Relaxed surfaces of NbHfC2 (R-3m)

Miller indices refer to the conventional cell with roughly a = 3.2 Å, c = 15.7 Å. A slab's termination, or an adsorbate's site, needn't be the most stable one. Unless it was free, the lattice is the bulk crystal's, which may come from another functional.

A (10-14) slab (14 C, 7 Hf and 7 Nb atoms), relaxed in PBEsol:
28
Lattice="3.1946 0 0 0 6.403 0 0 0 28.6132" pbc="T T F"
C 0 3.259 7.485
C 0 6.372 7.509
Hf 1.597 1.607 7.581
Nb 1.597 4.817 7.673
C 1.597 4.828 9.741
Nb 0 0.023 9.81
C 1.597 1.576 9.769
Hf 0 3.184 9.813
C 0 0.022 12.032
Nb 1.597 1.591 12.026
Hf 1.597 4.797 12.036
C 0 3.164 12.078
C 1.597 1.622 14.284
Nb 0 3.188 14.307
C 1.597 4.754 14.329
Hf 0 6.389 14.307
C 0 3.212 16.535
Hf 1.597 1.578 16.577
Nb 1.597 4.785 16.587
C 0 6.353 16.582
Hf 0 3.191 18.8
C 1.597 4.799 18.844
Nb 0 6.353 18.803
C 1.597 1.547 18.872
Nb 1.597 1.558 20.94
Hf 1.597 4.768 21.032
C 0 0.004 21.104
C 0 3.117 21.128
